Relaxed structures from a DFT study of Ti on W's site in free-standing monolayer 2H-WS2

They can include metastable forms and reference structures, such as a clean host or a free molecule. Learned potentials proposed many of the starting structures, and made any amorphous part.

A slab (S72TiW35), relaxed in rev-vdW-DF2:
108
Lattice="19.0394 0 0 -9.5197 16.4886 0 0 0 19" pbc="T T F"
S 3.17 1.83 7.932
S 6.35 1.832 7.926
S 9.52 1.833 7.924
S 12.69 1.832 7.926
S 15.87 1.829 7.933
S -1.593 4.616 7.926
S 1.593 4.615 7.927
S 4.762 4.583 7.926
S 7.934 4.58 7.924
S 11.105 4.58 7.924
S 14.278 4.582 7.926
S -3.175 7.339 7.922
S 0 7.346 7.921
S 3.175 7.338 7.922
S 6.347 7.327 7.924
S 9.52 7.327 7.924
S 12.692 7.327 7.924
S -4.752 10.07 7.921
S -1.584 10.078 7.922
S 1.584 10.078 7.922
S 4.752 10.069 7.922
S 7.932 10.073 7.926
S 11.108 10.073 7.926
S -6.319 12.802 7.926
S -3.158 12.816 7.921
S 0 12.821 7.922
S 3.158 12.815 7.921
S 6.32 12.801 7.927
S 9.52 12.828 7.932
S -4.727 15.56 7.927
S -1.577 15.569 7.921
S 1.577 15.569 7.922
S 4.726 15.56 7.926
S 0 1.873 7.963
S -7.898 15.552 7.962
S 7.898 15.552 7.964
Ti 0 -0.001 9.5
W 9.519 -0.001 9.5
W 12.674 -0.001 9.5
W 4.756 2.746 9.5
W 7.935 2.749 9.5
W 11.105 2.749 9.5
W 14.283 2.746 9.5
W -1.591 2.791 9.5
W 1.592 2.789 9.5
W -3.182 5.513 9.5
W 0 5.522 9.5
W 3.182 5.514 9.5
W 6.348 5.497 9.5
W 9.52 5.496 9.5
W 12.691 5.497 9.5
W -4.76 8.245 9.5
W 4.759 8.244 9.5
W 7.933 8.242 9.5
W 11.106 8.242 9.5
W -1.587 8.252 9.5
W 1.587 8.252 9.5
W -6.335 10.976 9.5
W -3.167 10.988 9.5
W 0 10.992 9.5
W 3.167 10.988 9.5
W 6.335 10.976 9.5
W 9.52 10.996 9.5
W -7.9 13.715 9.5
W -4.737 13.727 9.5
W -1.58 13.737 9.5
W 1.58 13.737 9.5
W 4.737 13.727 9.5
W 7.901 13.715 9.5
W -6.308 16.473 9.5
W -3.154 16.487 9.5
W 6.307 16.471 9.501
S 0 1.873 11.037
S -7.898 15.552 11.038
S 7.898 15.552 11.038
S 3.171 1.83 11.068
S 6.35 1.832 11.074
S 9.52 1.833 11.076
S 12.69 1.833 11.074
S 15.87 1.83 11.068
S -1.593 4.616 11.074
S 1.593 4.615 11.074
S 4.762 4.583 11.074
S 7.934 4.58 11.076
S 11.105 4.581 11.075
S 14.277 4.582 11.074
S -3.175 7.339 11.078
S 0 7.346 11.079
S 3.175 7.339 11.079
S 6.348 7.327 11.076
S 9.52 7.327 11.076
S 12.692 7.327 11.076
S -4.752 10.07 11.078
S -1.584 10.078 11.078
S 1.584 10.078 11.078
S 4.752 10.069 11.079
S 7.932 10.073 11.074
S 11.108 10.073 11.074
S -6.319 12.802 11.074
S -3.158 12.816 11.079
S 0 12.821 11.078
S 3.158 12.815 11.079
S 6.32 12.801 11.074
S 9.52 12.827 11.068
S -4.727 15.56 11.074
S -1.577 15.569 11.078
S 1.576 15.569 11.078
S 4.726 15.56 11.074

A slab (S72TiW35, charge -1, net moment 1 μB), relaxed in rev-vdW-DF2:
108
Lattice="19.0394 0 0 -9.5197 16.4886 0 0 0 19" pbc="T T F"
S 3.169 1.829 7.93
S 6.347 1.831 7.926
S 9.52 1.831 7.926
S 12.693 1.831 7.927
S 15.872 1.829 7.931
S 0 1.86 7.946
S -1.589 4.603 7.923
S 1.589 4.602 7.924
S 4.759 4.581 7.926
S 7.933 4.58 7.926
S 11.107 4.58 7.926
S 14.281 4.581 7.926
S -3.173 7.335 7.923
S 0 7.34 7.922
S 3.173 7.335 7.923
S 6.346 7.328 7.926
S 9.52 7.329 7.926
S 12.693 7.328 7.926
S -4.754 10.073 7.923
S -1.584 10.078 7.923
S 1.584 10.078 7.923
S 4.754 10.073 7.923
S 7.932 10.077 7.927
S 11.107 10.077 7.927
S -6.329 12.811 7.924
S -3.163 12.819 7.922
S 0 12.822 7.923
S 3.164 12.819 7.923
S 6.329 12.811 7.924
S 9.52 12.829 7.93
S -7.909 15.559 7.946
S -4.74 15.564 7.924
S -1.581 15.569 7.923
S 1.581 15.569 7.923
S 4.739 15.564 7.924
S 7.909 15.558 7.947
Ti 0.001 -0.001 9.5
W 4.757 2.747 9.5
W 7.933 2.747 9.5
W 11.106 2.747 9.5
W 14.283 2.746 9.5
W -1.589 2.778 9.5
W 1.59 2.776 9.5
W -3.176 5.508 9.5
W 0 5.514 9.5
W 3.175 5.509 9.5
W 6.346 5.496 9.5
W 9.52 5.496 9.5
W 12.694 5.497 9.5
W -4.758 8.246 9.5
W 4.758 8.246 9.5
W 7.932 8.244 9.5
W 11.107 8.244 9.5
W -1.586 8.25 9.5
W 1.586 8.25 9.5
W -6.337 10.985 9.5
W -3.168 10.99 9.5
W 0 10.993 9.5
W 3.168 10.99 9.5
W 6.337 10.984 9.5
W 9.52 10.996 9.5
W -7.91 13.723 9.5
W -4.745 13.732 9.5
W -1.582 13.737 9.5
W 1.582 13.737 9.5
W 4.745 13.732 9.5
W 7.911 13.724 9.5
W -6.32 16.478 9.499
W -3.162 16.484 9.5
W 0 16.486 9.5
W 3.162 16.485 9.5
W 6.32 16.475 9.5
S 3.169 1.829 11.069
S 6.347 1.831 11.074
S 9.52 1.831 11.075
S 12.693 1.831 11.074
S 15.873 1.829 11.069
S 0 1.86 11.052
S -1.589 4.603 11.076
S 1.589 4.602 11.076
S 4.759 4.581 11.074
S 7.933 4.58 11.075
S 11.107 4.58 11.075
S 14.281 4.581 11.074
S -3.173 7.335 11.077
S 0 7.339 11.077
S 3.173 7.335 11.077
S 6.346 7.328 11.075
S 9.52 7.329 11.075
S 12.694 7.328 11.075
S -4.754 10.073 11.077
S -1.584 10.078 11.077
S 1.584 10.078 11.077
S 4.754 10.073 11.077
S 7.932 10.077 11.074
S 11.108 10.077 11.074
S -6.329 12.812 11.076
S -3.164 12.819 11.077
S 0 12.822 11.077
S 3.164 12.819 11.078
S 6.329 12.811 11.076
S 9.52 12.83 11.07
S -7.909 15.559 11.053
S -4.74 15.564 11.076
S -1.581 15.569 11.077
S 1.581 15.569 11.077
S 4.739 15.564 11.077
S 7.91 15.559 11.053

A slab (S72TiW35, charge -2), relaxed in rev-vdW-DF2:
108
Lattice="19.0394 0 0 -9.5197 16.4886 0 0 0 19" pbc="T T F"
S 0 1.839 7.93
S 3.168 1.829 7.93
S 6.345 1.829 7.927
S 9.52 1.829 7.926
S 12.695 1.829 7.927
S 15.871 1.829 7.93
S -1.585 4.588 7.922
S 1.585 4.588 7.922
S 4.756 4.58 7.927
S 7.932 4.579 7.927
S 11.108 4.579 7.927
S 14.283 4.58 7.927
S -3.171 7.332 7.924
S 0 7.333 7.924
S 3.171 7.332 7.925
S 6.344 7.33 7.927
S 9.52 7.33 7.927
S 12.695 7.33 7.926
S -4.756 10.077 7.924
S -1.585 10.078 7.924
S 1.585 10.077 7.924
S 4.756 10.077 7.924
S 7.931 10.08 7.927
S 11.108 10.08 7.927
S -6.339 12.822 7.923
S -3.169 12.822 7.924
S 0 12.822 7.924
S 3.169 12.822 7.924
S 6.339 12.822 7.923
S 9.52 12.83 7.93
S -7.927 15.569 7.93
S -4.753 15.567 7.922
S -1.585 15.568 7.924
S 1.585 15.569 7.924
S 4.754 15.568 7.922
S 7.927 15.569 7.93
Ti 0 0 9.499
W 4.757 2.746 9.5
W 7.933 2.745 9.5
W 11.107 2.746 9.5
W 14.283 2.747 9.5
W -1.588 2.763 9.5
W 1.588 2.763 9.5
W -3.169 5.504 9.5
W 0 5.505 9.5
W 3.168 5.503 9.5
W 6.343 5.497 9.5
W 9.52 5.496 9.5
W 12.696 5.497 9.5
W -4.756 8.247 9.5
W -1.585 8.249 9.5
W 1.585 8.249 9.5
W 4.756 8.247 9.5
W 7.931 8.246 9.5
W 11.108 8.246 9.5
W -6.338 10.993 9.5
W -3.169 10.991 9.5
W 0 10.992 9.5
W 3.169 10.992 9.5
W 6.338 10.993 9.5
W 9.519 10.996 9.5
W -7.921 13.732 9.5
W -4.752 13.736 9.5
W -1.583 13.737 9.5
W 1.584 13.737 9.5
W 4.753 13.737 9.5
W 7.922 13.732 9.5
W -6.333 16.482 9.5
W -3.169 16.481 9.5
W 0 16.484 9.5
W 3.17 16.481 9.5
W 6.333 16.482 9.5
S 0 1.838 11.069
S 3.168 1.829 11.07
S 6.345 1.829 11.073
S 9.52 1.83 11.074
S 12.695 1.829 11.073
S 15.872 1.829 11.07
S -1.585 4.588 11.077
S 1.585 4.587 11.078
S 4.756 4.58 11.073
S 7.932 4.579 11.073
S 11.108 4.579 11.073
S 14.283 4.58 11.073
S -3.171 7.332 11.075
S 0 7.333 11.076
S 3.171 7.332 11.076
S 6.344 7.329 11.074
S 9.52 7.33 11.073
S 12.695 7.33 11.073
S -4.756 10.077 11.076
S -1.584 10.078 11.076
S 1.585 10.077 11.076
S 4.756 10.077 11.076
S 7.931 10.08 11.073
S 11.108 10.08 11.073
S -6.339 12.822 11.078
S -3.169 12.822 11.076
S 0 12.822 11.076
S 3.169 12.822 11.076
S 6.34 12.822 11.077
S 9.52 12.83 11.07
S -7.927 15.569 11.069
S -4.754 15.568 11.078
S -1.585 15.568 11.076
S 1.585 15.569 11.076
S 4.754 15.568 11.078
S 7.928 15.569 11.069
